Relaxed structures from a DFT study of an adlayer of C6H6 on Ru(0001)

They can include metastable forms and reference structures, such as a clean host or a free molecule. Learned potentials proposed many of the starting structures, and made any amorphous part.

A slab (C6H6Ru100), relaxed in rev-vdW-DF2 with the first 50 atoms held:
112
Lattice="13.5531 0 0 -6.7765 11.7373 0 0 0 25" pbc="T T F"
Ru 0 1.565 6
Ru 2.711 1.565 6
Ru 5.421 1.565 6
Ru 8.132 1.565 6
Ru 10.842 1.565 6
Ru -1.355 3.912 6
Ru 1.355 3.912 6
Ru 4.066 3.912 6
Ru 6.777 3.912 6
Ru 9.487 3.912 6
Ru -2.711 6.26 6
Ru 0 6.26 6
Ru 2.711 6.26 6
Ru 5.421 6.26 6
Ru 8.132 6.26 6
Ru -4.066 8.607 6
Ru -1.355 8.607 6
Ru 1.355 8.607 6
Ru 4.066 8.607 6
Ru 6.776 8.607 6
Ru -5.421 10.955 6
Ru -2.711 10.955 6
Ru 0 10.955 6
Ru 2.711 10.955 6
Ru 5.421 10.955 6
Ru 1.355 0.782 8.138
Ru 4.066 0.782 8.138
Ru 6.777 0.782 8.138
Ru 9.487 0.782 8.138
Ru 12.198 0.782 8.138
Ru 0 3.13 8.138
Ru 2.711 3.13 8.138
Ru 5.421 3.13 8.138
Ru 8.132 3.13 8.138
Ru 10.843 3.13 8.138
Ru -1.355 5.477 8.138
Ru 1.355 5.477 8.138
Ru 4.066 5.477 8.138
Ru 6.777 5.477 8.138
Ru 9.487 5.477 8.138
Ru -2.711 7.825 8.138
Ru 0 7.825 8.138
Ru 2.711 7.825 8.138
Ru 5.421 7.825 8.138
Ru 8.132 7.825 8.138
Ru -4.066 10.172 8.138
Ru -1.355 10.172 8.138
Ru 1.355 10.172 8.138
Ru 4.066 10.172 8.138
Ru 6.777 10.172 8.138
Ru -0.005 1.565 10.277
Ru 2.71 1.568 10.278
Ru 5.42 1.565 10.269
Ru 8.13 1.569 10.278
Ru 10.844 1.566 10.276
Ru -1.356 3.919 10.274
Ru 1.354 3.913 10.274
Ru 4.063 3.911 10.278
Ru 6.778 3.912 10.278
Ru 9.487 3.914 10.274
Ru -2.707 6.258 10.274
Ru -0.006 6.257 10.274
Ru 2.708 6.264 10.277
Ru 5.42 6.26 10.277
Ru 8.132 6.262 10.277
Ru -4.068 8.606 10.276
Ru -1.356 8.607 10.274
Ru 1.355 8.606 10.277
Ru 4.064 8.609 10.263
Ru 6.775 8.607 10.264
Ru -5.422 10.955 10.277
Ru -2.709 10.954 10.278
Ru -0.004 10.955 10.278
Ru 2.708 10.957 10.276
Ru 5.42 10.955 10.263
Ru 1.381 0.805 12.331
Ru 4.067 0.783 12.339
Ru 6.774 0.784 12.339
Ru 9.459 0.807 12.329
Ru 12.195 0.816 12.329
Ru 0.001 3.13 12.339
Ru 2.704 3.133 12.342
Ru 5.421 3.128 12.338
Ru 8.137 3.133 12.344
Ru 10.842 3.131 12.339
Ru 4.058 5.443 12.33
Ru 6.785 5.444 12.331
Ru -1.355 5.477 12.345
Ru 1.355 5.476 12.339
Ru 9.486 5.475 12.34
Ru -2.709 7.827 12.34
Ru -0.002 7.825 12.339
Ru 2.681 7.809 12.329
Ru 8.162 7.808 12.328
Ru -4.032 10.182 12.33
Ru -1.355 10.166 12.344
Ru 1.32 10.184 12.329
Ru 5.419 7.773 12.424
Ru 4.018 10.202 12.424
Ru 6.822 10.196 12.425
C 4.679 8.146 14.523
C 6.109 8.123 14.528
C 3.968 9.423 14.524
C 6.859 9.377 14.525
C 6.165 10.627 14.526
C 4.703 10.65 14.522
H 6.611 7.236 14.922
H 4.146 7.274 14.91
H 2.949 9.431 14.918
H 7.88 9.351 14.914
H 4.215 11.547 14.911
H 6.681 11.506 14.921

A slab (C6H6Ru100), relaxed in rev-vdW-DF2 with the first 50 atoms held:
112
Lattice="13.5531 0 0 -6.7765 11.7373 0 0 0 25" pbc="T T F"
Ru 0 1.565 6
Ru 2.711 1.565 6
Ru 5.421 1.565 6
Ru 8.132 1.565 6
Ru 10.842 1.565 6
Ru -1.355 3.912 6
Ru 1.355 3.912 6
Ru 4.066 3.912 6
Ru 6.777 3.912 6
Ru 9.487 3.912 6
Ru -2.711 6.26 6
Ru 0 6.26 6
Ru 2.711 6.26 6
Ru 5.421 6.26 6
Ru 8.132 6.26 6
Ru -4.066 8.607 6
Ru -1.355 8.607 6
Ru 1.355 8.607 6
Ru 4.066 8.607 6
Ru 6.776 8.607 6
Ru -5.421 10.955 6
Ru -2.711 10.955 6
Ru 0 10.955 6
Ru 2.711 10.955 6
Ru 5.421 10.955 6
Ru 1.355 0.782 8.138
Ru 4.066 0.782 8.138
Ru 6.777 0.782 8.138
Ru 9.487 0.782 8.138
Ru 12.198 0.782 8.138
Ru 0 3.13 8.138
Ru 2.711 3.13 8.138
Ru 5.421 3.13 8.138
Ru 8.132 3.13 8.138
Ru 10.843 3.13 8.138
Ru -1.355 5.477 8.138
Ru 1.355 5.477 8.138
Ru 4.066 5.477 8.138
Ru 6.777 5.477 8.138
Ru 9.487 5.477 8.138
Ru -2.711 7.825 8.138
Ru 0 7.825 8.138
Ru 2.711 7.825 8.138
Ru 5.421 7.825 8.138
Ru 8.132 7.825 8.138
Ru -4.066 10.172 8.138
Ru -1.355 10.172 8.138
Ru 1.355 10.172 8.138
Ru 4.066 10.172 8.138
Ru 6.777 10.172 8.138
Ru 5.419 10.956 10.249
Ru 0.003 1.564 10.276
Ru 2.711 1.565 10.284
Ru 5.42 1.566 10.275
Ru 8.13 1.566 10.284
Ru 10.838 1.565 10.277
Ru -1.357 3.915 10.266
Ru 1.354 3.914 10.277
Ru 4.066 3.913 10.275
Ru 6.775 3.913 10.275
Ru 9.487 3.915 10.276
Ru -2.709 6.261 10.274
Ru -0.003 6.261 10.274
Ru 2.708 6.261 10.277
Ru 5.421 6.26 10.284
Ru 8.134 6.26 10.277
Ru -4.066 8.607 10.265
Ru -1.356 8.605 10.274
Ru 1.352 8.607 10.266
Ru 4.069 8.605 10.276
Ru 6.773 8.605 10.276
Ru -5.421 10.959 10.276
Ru -2.71 10.953 10.277
Ru -0.002 10.954 10.276
Ru 2.709 10.958 10.277
Ru 4.065 0.776 12.341
Ru 6.777 0.777 12.34
Ru 2.705 3.133 12.34
Ru 5.422 3.129 12.34
Ru 8.137 3.132 12.34
Ru 0.005 3.17 12.331
Ru 10.834 3.168 12.332
Ru -1.355 5.476 12.342
Ru 1.357 5.477 12.341
Ru 4.061 5.481 12.34
Ru 6.782 5.481 12.341
Ru 9.489 5.478 12.342
Ru -2.712 7.826 12.342
Ru 0.001 7.825 12.342
Ru 2.679 7.801 12.331
Ru 8.164 7.798 12.332
Ru -4.027 10.158 12.332
Ru -1.355 10.171 12.342
Ru 1.318 10.161 12.332
Ru 1.4 0.807 12.354
Ru 9.44 0.809 12.353
Ru 12.199 0.821 12.374
Ru 5.423 7.774 12.354
Ru 4.032 10.152 12.374
Ru 6.809 10.153 12.375
C 12.194 0.666 14.525
C 5.43 9.522 14.464
C 4.171 10.223 14.525
C 6.683 10.233 14.525
C 4.181 11.663 14.464
C 6.66 11.674 14.464
H 0.802 0.472 14.745
H 10.034 0.454 14.746
H 5.434 8.458 14.745
H 12.189 1.675 14.942
H 3.299 9.714 14.942
H 7.559 9.732 14.942

A slab (C6H6Ru100), relaxed in rev-vdW-DF2 with the first 50 atoms held:
112
Lattice="13.5531 0 0 -6.7765 11.7373 0 0 0 25" pbc="T T F"
Ru 0 1.565 6
Ru 2.711 1.565 6
Ru 5.421 1.565 6
Ru 8.132 1.565 6
Ru 10.842 1.565 6
Ru -1.355 3.912 6
Ru 1.355 3.912 6
Ru 4.066 3.912 6
Ru 6.777 3.912 6
Ru 9.487 3.912 6
Ru -2.711 6.26 6
Ru 0 6.26 6
Ru 2.711 6.26 6
Ru 5.421 6.26 6
Ru 8.132 6.26 6
Ru -4.066 8.607 6
Ru -1.355 8.607 6
Ru 1.355 8.607 6
Ru 4.066 8.607 6
Ru 6.776 8.607 6
Ru -5.421 10.955 6
Ru -2.711 10.955 6
Ru 0 10.955 6
Ru 2.711 10.955 6
Ru 5.421 10.955 6
Ru 1.355 0.782 8.138
Ru 4.066 0.782 8.138
Ru 6.777 0.782 8.138
Ru 9.487 0.782 8.138
Ru 12.198 0.782 8.138
Ru 0 3.13 8.138
Ru 2.711 3.13 8.138
Ru 5.421 3.13 8.138
Ru 8.132 3.13 8.138
Ru 10.843 3.13 8.138
Ru -1.355 5.477 8.138
Ru 1.355 5.477 8.138
Ru 4.066 5.477 8.138
Ru 6.777 5.477 8.138
Ru 9.487 5.477 8.138
Ru -2.711 7.825 8.138
Ru 0 7.825 8.138
Ru 2.711 7.825 8.138
Ru 5.421 7.825 8.138
Ru 8.132 7.825 8.138
Ru -4.066 10.172 8.138
Ru -1.355 10.172 8.138
Ru 1.355 10.172 8.138
Ru 4.066 10.172 8.138
Ru 6.777 10.172 8.138
Ru 8.13 6.261 10.249
Ru 0.002 1.567 10.274
Ru 2.708 1.567 10.274
Ru 5.419 1.566 10.277
Ru 8.132 1.565 10.284
Ru 10.844 1.566 10.277
Ru -1.356 3.913 10.265
Ru 1.355 3.91 10.274
Ru 4.062 3.913 10.266
Ru 6.779 3.911 10.276
Ru 9.484 3.911 10.276
Ru -2.711 6.264 10.276
Ru 0 6.258 10.277
Ru 2.708 6.259 10.276
Ru 5.418 6.264 10.276
Ru -4.063 8.606 10.276
Ru -1.355 8.607 10.284
Ru 1.353 8.609 10.275
Ru 4.063 8.609 10.285
Ru 6.772 8.608 10.276
Ru -5.423 10.958 10.266
Ru -2.713 10.957 10.277
Ru 0 10.955 10.276
Ru 2.709 10.956 10.275
Ru 5.421 10.958 10.276
Ru 1.356 0.782 12.342
Ru 4.067 0.782 12.341
Ru 6.771 0.787 12.34
Ru 9.493 0.787 12.341
Ru 12.199 0.783 12.342
Ru -0.002 3.131 12.342
Ru 2.712 3.13 12.342
Ru 5.389 3.106 12.331
Ru 10.874 3.103 12.332
Ru -1.317 5.464 12.332
Ru 1.355 5.476 12.342
Ru 4.028 5.466 12.332
Ru -0.001 7.818 12.341
Ru 2.71 7.819 12.34
Ru -4.061 10.212 12.331
Ru -1.362 10.175 12.34
Ru 1.356 10.172 12.34
Ru 4.071 10.175 12.34
Ru 6.767 10.211 12.332
Ru 8.133 3.08 12.354
Ru 6.742 5.458 12.372
Ru 9.52 5.458 12.378
Ru -2.666 7.849 12.354
Ru 5.374 7.852 12.352
Ru 8.131 7.864 12.372
C 8.14 4.827 14.463
C 6.883 5.533 14.522
C 9.396 5.532 14.529
C 6.899 6.973 14.465
C 9.378 6.972 14.462
C 8.138 7.708 14.523
H 8.139 3.763 14.743
H -3.254 7.506 14.742
H 5.979 7.505 14.749
H 6.01 5.027 14.939
H 10.27 5.028 14.946
H 8.139 8.717 14.939

A slab (C6H6Ru100), relaxed in rev-vdW-DF2 with the first 50 atoms held:
112
Lattice="13.5531 0 0 -6.7765 11.7373 0 0 0 25" pbc="T T F"
Ru 0 1.565 6
Ru 2.711 1.565 6
Ru 5.421 1.565 6
Ru 8.132 1.565 6
Ru 10.842 1.565 6
Ru -1.355 3.912 6
Ru 1.355 3.912 6
Ru 4.066 3.912 6
Ru 6.777 3.912 6
Ru 9.487 3.912 6
Ru -2.711 6.26 6
Ru 0 6.26 6
Ru 2.711 6.26 6
Ru 5.421 6.26 6
Ru 8.132 6.26 6
Ru -4.066 8.607 6
Ru -1.355 8.607 6
Ru 1.355 8.607 6
Ru 4.066 8.607 6
Ru 6.776 8.607 6
Ru -5.421 10.955 6
Ru -2.711 10.955 6
Ru 0 10.955 6
Ru 2.711 10.955 6
Ru 5.421 10.955 6
Ru 1.355 0.782 8.138
Ru 4.066 0.782 8.138
Ru 6.777 0.782 8.138
Ru 9.487 0.782 8.138
Ru 12.198 0.782 8.138
Ru 0 3.13 8.138
Ru 2.711 3.13 8.138
Ru 5.421 3.13 8.138
Ru 8.132 3.13 8.138
Ru 10.843 3.13 8.138
Ru -1.355 5.477 8.138
Ru 1.355 5.477 8.138
Ru 4.066 5.477 8.138
Ru 6.777 5.477 8.138
Ru 9.487 5.477 8.138
Ru -2.711 7.825 8.138
Ru 0 7.825 8.138
Ru 2.711 7.825 8.138
Ru 5.421 7.825 8.138
Ru 8.132 7.825 8.138
Ru -4.066 10.172 8.138
Ru -1.355 10.172 8.138
Ru 1.355 10.172 8.138
Ru 4.066 10.172 8.138
Ru 6.777 10.172 8.138
Ru -0.002 1.565 10.263
Ru 2.709 1.563 10.276
Ru 5.42 1.564 10.274
Ru 8.132 1.563 10.276
Ru 10.841 1.567 10.263
Ru -1.355 3.913 10.263
Ru 1.355 3.913 10.277
Ru 4.068 3.911 10.278
Ru 6.772 3.912 10.278
Ru 9.485 3.914 10.276
Ru -2.709 6.261 10.276
Ru -0.004 6.26 10.277
Ru 2.71 6.263 10.278
Ru 5.42 6.26 10.269
Ru 8.13 6.264 10.278
Ru -4.066 8.609 10.274
Ru -1.356 8.614 10.274
Ru 1.354 8.608 10.274
Ru 4.063 8.606 10.278
Ru 6.779 8.606 10.278
Ru -5.421 10.957 10.277
Ru -2.707 10.952 10.274
Ru -0.006 10.952 10.274
Ru 2.709 10.959 10.277
Ru 5.42 10.955 10.277
Ru 1.387 0.765 12.328
Ru 4.067 0.784 12.34
Ru 6.776 0.782 12.339
Ru 9.457 0.767 12.329
Ru 2.745 3.139 12.33
Ru 5.422 3.123 12.344
Ru 8.097 3.141 12.329
Ru -1.358 5.511 12.329
Ru 1.381 5.5 12.331
Ru 4.068 5.478 12.338
Ru 6.774 5.479 12.339
Ru 9.46 5.503 12.329
Ru -2.711 7.826 12.339
Ru 0.001 7.825 12.339
Ru 2.704 7.828 12.342
Ru 5.422 7.823 12.339
Ru 8.138 7.827 12.344
Ru 4.059 10.138 12.33
Ru 6.785 10.139 12.331
Ru -4.067 10.17 12.34
Ru -1.354 10.172 12.345
Ru 1.355 10.171 12.339
Ru 12.196 0.73 12.424
Ru 0.047 3.153 12.425
Ru 10.796 3.159 12.425
C 11.458 1.105 14.523
C 12.888 1.08 14.527
C 0.087 2.333 14.524
C 10.749 2.383 14.525
C -2.067 3.609 14.522
C -0.605 3.584 14.526
H 10.924 0.234 14.911
H 13.389 0.193 14.921
H 1.108 2.305 14.912
H 9.73 2.392 14.92
H -2.554 4.507 14.911
H -0.088 4.462 14.92

A slab (C12H12Ru100), relaxed in rev-vdW-DF2 with the first 50 atoms held:
124
Lattice="13.5531 0 0 -6.7765 11.7373 0 0 0 25" pbc="T T F"
Ru 0 1.565 6
Ru 2.711 1.565 6
Ru 5.421 1.565 6
Ru 8.132 1.565 6
Ru 10.842 1.565 6
Ru -1.355 3.912 6
Ru 1.355 3.912 6
Ru 4.066 3.912 6
Ru 6.777 3.912 6
Ru 9.487 3.912 6
Ru -2.711 6.26 6
Ru 0 6.26 6
Ru 2.711 6.26 6
Ru 5.421 6.26 6
Ru 8.132 6.26 6
Ru -4.066 8.607 6
Ru -1.355 8.607 6
Ru 1.355 8.607 6
Ru 4.066 8.607 6
Ru 6.776 8.607 6
Ru -5.421 10.955 6
Ru -2.711 10.955 6
Ru 0 10.955 6
Ru 2.711 10.955 6
Ru 5.421 10.955 6
Ru 1.355 0.782 8.138
Ru 4.066 0.782 8.138
Ru 6.777 0.782 8.138
Ru 9.487 0.782 8.138
Ru 12.198 0.782 8.138
Ru 0 3.13 8.138
Ru 2.711 3.13 8.138
Ru 5.421 3.13 8.138
Ru 8.132 3.13 8.138
Ru 10.843 3.13 8.138
Ru -1.355 5.477 8.138
Ru 1.355 5.477 8.138
Ru 4.066 5.477 8.138
Ru 6.777 5.477 8.138
Ru 9.487 5.477 8.138
Ru -2.711 7.825 8.138
Ru 0 7.825 8.138
Ru 2.711 7.825 8.138
Ru 5.421 7.825 8.138
Ru 8.132 7.825 8.138
Ru -4.066 10.172 8.138
Ru -1.355 10.172 8.138
Ru 1.355 10.172 8.138
Ru 4.066 10.172 8.138
Ru 6.777 10.172 8.138
Ru -0.001 1.566 10.257
Ru 2.709 1.567 10.265
Ru 5.421 1.563 10.277
Ru 8.127 1.563 10.274
Ru 10.843 1.565 10.28
Ru -1.358 3.914 10.28
Ru 1.357 3.912 10.264
Ru 4.067 3.913 10.276
Ru 6.78 3.917 10.275
Ru 9.482 3.912 10.275
Ru -2.712 6.266 10.281
Ru 0.002 6.26 10.279
Ru 2.708 6.26 10.279
Ru 5.427 6.259 10.277
Ru 8.126 6.256 10.266
Ru -4.062 8.605 10.28
Ru -1.355 8.61 10.262
Ru 1.354 8.612 10.264
Ru 4.063 8.605 10.274
Ru 6.774 8.605 10.276
Ru -5.423 10.954 10.28
Ru -2.711 10.958 10.277
Ru 0.003 10.951 10.264
Ru 2.707 10.953 10.275
Ru 5.423 10.956 10.28
Ru 4.075 0.795 12.314
Ru 6.775 0.815 12.325
Ru 9.51 0.805 12.328
Ru 12.173 0.769 12.325
Ru 5.456 3.139 12.328
Ru 8.134 3.123 12.341
Ru 10.804 3.145 12.332
Ru -1.393 5.468 12.318
Ru 1.371 5.476 12.318
Ru 4.092 5.498 12.329
Ru 6.78 5.477 12.342
Ru 9.486 5.476 12.336
Ru -2.737 7.809 12.33
Ru 2.741 7.806 12.324
Ru 5.417 7.829 12.34
Ru 8.131 7.822 12.336
Ru -4.091 10.145 12.318
Ru 6.773 10.131 12.334
Ru 4.101 10.178 12.328
Ru 1.354 0.732 12.424
Ru -0.048 3.155 12.426
Ru 2.76 3.154 12.431
Ru -0.003 7.773 12.431
Ru -1.403 10.196 12.435
Ru 1.406 10.196 12.43
C 0.628 1.092 14.515
C 2.06 1.086 14.518
C -0.099 2.361 14.516
C 2.796 2.35 14.522
C 0.621 3.599 14.516
C 2.085 3.594 14.521
C -0.719 8.14 14.528
C 0.711 8.127 14.527
C -1.438 9.413 14.53
C 1.455 9.386 14.523
C -0.711 10.645 14.526
C 0.751 10.633 14.525
H 0.107 0.215 14.908
H 2.568 0.206 14.921
H 3.812 2.342 14.924
H -1.118 2.355 14.911
H 0.12 4.483 14.918
H 2.592 4.474 14.924
H 1.225 7.248 14.923
H -1.249 7.269 14.921
H -2.456 9.408 14.928
H 2.476 9.367 14.91
H -1.199 11.54 14.921
H 1.262 11.516 14.916

A slab (C12H12Ru100), relaxed in rev-vdW-DF2 with the first 50 atoms held:
124
Lattice="13.5531 0 0 -6.7765 11.7373 0 0 0 25" pbc="T T F"
Ru 0 1.565 6
Ru 2.711 1.565 6
Ru 5.421 1.565 6
Ru 8.132 1.565 6
Ru 10.842 1.565 6
Ru -1.355 3.912 6
Ru 1.355 3.912 6
Ru 4.066 3.912 6
Ru 6.777 3.912 6
Ru 9.487 3.912 6
Ru -2.711 6.26 6
Ru 0 6.26 6
Ru 2.711 6.26 6
Ru 5.421 6.26 6
Ru 8.132 6.26 6
Ru -4.066 8.607 6
Ru -1.355 8.607 6
Ru 1.355 8.607 6
Ru 4.066 8.607 6
Ru 6.776 8.607 6
Ru -5.421 10.955 6
Ru -2.711 10.955 6
Ru 0 10.955 6
Ru 2.711 10.955 6
Ru 5.421 10.955 6
Ru 1.355 0.782 8.138
Ru 4.066 0.782 8.138
Ru 6.777 0.782 8.138
Ru 9.487 0.782 8.138
Ru 12.198 0.782 8.138
Ru 0 3.13 8.138
Ru 2.711 3.13 8.138
Ru 5.421 3.13 8.138
Ru 8.132 3.13 8.138
Ru 10.843 3.13 8.138
Ru -1.355 5.477 8.138
Ru 1.355 5.477 8.138
Ru 4.066 5.477 8.138
Ru 6.777 5.477 8.138
Ru 9.487 5.477 8.138
Ru -2.711 7.825 8.138
Ru 0 7.825 8.138
Ru 2.711 7.825 8.138
Ru 5.421 7.825 8.138
Ru 8.132 7.825 8.138
Ru -4.066 10.172 8.138
Ru -1.355 10.172 8.138
Ru 1.355 10.172 8.138
Ru 4.066 10.172 8.138
Ru 6.777 10.172 8.138
Ru -0.002 1.568 10.273
Ru 2.71 1.565 10.262
Ru 5.421 1.561 10.277
Ru 8.131 1.565 10.268
Ru 10.847 1.565 10.275
Ru -1.354 3.913 10.251
Ru 1.353 3.913 10.271
Ru 4.067 3.914 10.278
Ru 6.776 3.912 10.281
Ru 9.486 3.916 10.275
Ru -2.718 6.261 10.272
Ru -0.001 6.255 10.278
Ru 2.711 6.257 10.284
Ru 5.419 6.26 10.26
Ru 8.128 6.263 10.28
Ru -4.067 8.609 10.28
Ru -1.357 8.607 10.268
Ru 1.348 8.607 10.28
Ru 4.06 8.611 10.275
Ru 6.774 8.61 10.259
Ru -5.422 10.955 10.28
Ru -2.707 10.958 10.276
Ru -0.002 10.956 10.267
Ru 2.706 10.96 10.28
Ru 5.425 10.955 10.285
Ru 1.39 0.755 12.328
Ru 4.06 0.786 12.341
Ru 6.779 0.78 12.339
Ru 9.457 0.763 12.333
Ru 2.758 3.111 12.326
Ru 5.419 3.093 12.332
Ru 8.111 3.088 12.323
Ru 1.397 5.495 12.35
Ru 4.042 5.455 12.328
Ru 9.478 5.486 12.323
Ru 2.667 7.838 12.327
Ru -2.685 7.869 12.323
Ru 0.002 7.855 12.335
Ru -4.035 10.194 12.331
Ru -1.351 10.17 12.339
Ru 1.354 10.173 12.338
Ru 4.031 10.2 12.327
Ru 6.786 10.206 12.328
Ru 12.196 0.735 12.352
Ru 0.049 3.109 12.384
Ru 10.818 3.107 12.372
Ru 6.781 5.428 12.432
Ru -1.36 5.51 12.382
Ru 8.175 7.849 12.431
Ru 5.362 7.858 12.416
C -1.349 2.433 14.449
C -0.052 3.062 14.53
C 10.992 3.211 14.523
C 0.021 4.498 14.458
C -2.452 4.651 14.494
C -1.175 5.31 14.53
C 6.016 5.816 14.514
C 7.448 5.828 14.531
C 5.275 7.075 14.508
C 8.168 7.104 14.532
C 5.978 8.321 14.509
C 7.439 8.336 14.512
H 12.14 1.367 14.719
H 0.975 4.974 14.734
H 10.227 5.226 14.813
H 0.792 2.496 14.929
H 5.503 4.934 14.908
H 4.252 7.059 14.893
H 5.466 9.205 14.897
H 7.932 9.231 14.9
H 10.096 2.755 14.95
H 7.954 4.955 14.952
H -1.102 6.315 14.953
H 9.175 7.124 14.956

A slab (C12H12Ru100), relaxed in rev-vdW-DF2 with the first 50 atoms held:
124
Lattice="13.5531 0 0 -6.7765 11.7373 0 0 0 25" pbc="T T F"
Ru 0 1.565 6
Ru 2.711 1.565 6
Ru 5.421 1.565 6
Ru 8.132 1.565 6
Ru 10.842 1.565 6
Ru -1.355 3.912 6
Ru 1.355 3.912 6
Ru 4.066 3.912 6
Ru 6.777 3.912 6
Ru 9.487 3.912 6
Ru -2.711 6.26 6
Ru 0 6.26 6
Ru 2.711 6.26 6
Ru 5.421 6.26 6
Ru 8.132 6.26 6
Ru -4.066 8.607 6
Ru -1.355 8.607 6
Ru 1.355 8.607 6
Ru 4.066 8.607 6
Ru 6.776 8.607 6
Ru -5.421 10.955 6
Ru -2.711 10.955 6
Ru 0 10.955 6
Ru 2.711 10.955 6
Ru 5.421 10.955 6
Ru 1.355 0.782 8.138
Ru 4.066 0.782 8.138
Ru 6.777 0.782 8.138
Ru 9.487 0.782 8.138
Ru 12.198 0.782 8.138
Ru 0 3.13 8.138
Ru 2.711 3.13 8.138
Ru 5.421 3.13 8.138
Ru 8.132 3.13 8.138
Ru 10.843 3.13 8.138
Ru -1.355 5.477 8.138
Ru 1.355 5.477 8.138
Ru 4.066 5.477 8.138
Ru 6.777 5.477 8.138
Ru 9.487 5.477 8.138
Ru -2.711 7.825 8.138
Ru 0 7.825 8.138
Ru 2.711 7.825 8.138
Ru 5.421 7.825 8.138
Ru 8.132 7.825 8.138
Ru -4.066 10.172 8.138
Ru -1.355 10.172 8.138
Ru 1.355 10.172 8.138
Ru 4.066 10.172 8.138
Ru 6.777 10.172 8.138
Ru 0 1.569 10.26
Ru 2.708 1.566 10.262
Ru 5.419 1.561 10.275
Ru 8.134 1.567 10.268
Ru 10.843 1.57 10.266
Ru -1.354 3.91 10.284
Ru 1.35 3.909 10.264
Ru 4.066 3.914 10.281
Ru 6.774 3.912 10.281
Ru 9.487 3.915 10.264
Ru -2.71 6.257 10.268
Ru 0.001 6.258 10.261
Ru 2.712 6.257 10.286
Ru 5.417 6.263 10.259
Ru 8.127 6.26 10.281
Ru -4.066 8.607 10.283
Ru -1.355 8.605 10.267
Ru 1.351 8.61 10.279
Ru 4.062 8.61 10.273
Ru 6.778 8.609 10.259
Ru -5.421 10.951 10.279
Ru -2.709 10.958 10.276
Ru -0.002 10.956 10.267
Ru 2.707 10.961 10.28
Ru 5.424 10.955 10.285
Ru 12.201 0.748 12.319
Ru 1.388 0.757 12.326
Ru 4.057 0.788 12.34
Ru 6.782 0.781 12.337
Ru 9.469 0.772 12.334
Ru 2.739 3.118 12.329
Ru 5.417 3.09 12.33
Ru 8.113 3.087 12.321
Ru 1.383 5.502 12.321
Ru 4.041 5.455 12.329
Ru 9.486 5.474 12.306
Ru 2.675 7.842 12.327
Ru -2.681 7.854 12.321
Ru 0.001 7.856 12.332
Ru -4.035 10.193 12.331
Ru -1.352 10.169 12.337
Ru 1.353 10.174 12.337
Ru 4.034 10.2 12.326
Ru 6.781 10.202 12.327
Ru 0.025 3.099 12.421
Ru 10.815 3.126 12.44
Ru 6.77 5.428 12.427
Ru -1.337 5.501 12.43
Ru 8.178 7.842 12.433
Ru 5.367 7.863 12.417
C -0.7 2.567 14.531
C 0.139 3.724 14.545
C 10.82 4.015 14.547
C -0.46 5.053 14.527
C 5.956 5.838 14.506
C 7.386 5.779 14.527
C 8.168 7.017 14.524
C 5.277 7.132 14.513
C 6.043 8.34 14.509
C 7.503 8.285 14.52
C 11.401 2.708 14.551
C -1.882 5.203 14.558
H -0.28 1.619 14.878
H 10.817 1.874 14.945
H 1.16 3.631 14.923
H 9.806 4.117 14.938
H 5.401 4.978 14.89
H 0.154 5.887 14.879
H 9.178 6.977 14.939
H 4.257 7.164 14.905
H 8.036 9.15 14.922
H 5.572 9.25 14.89
H 7.846 4.886 14.955
H -2.293 6.125 14.973
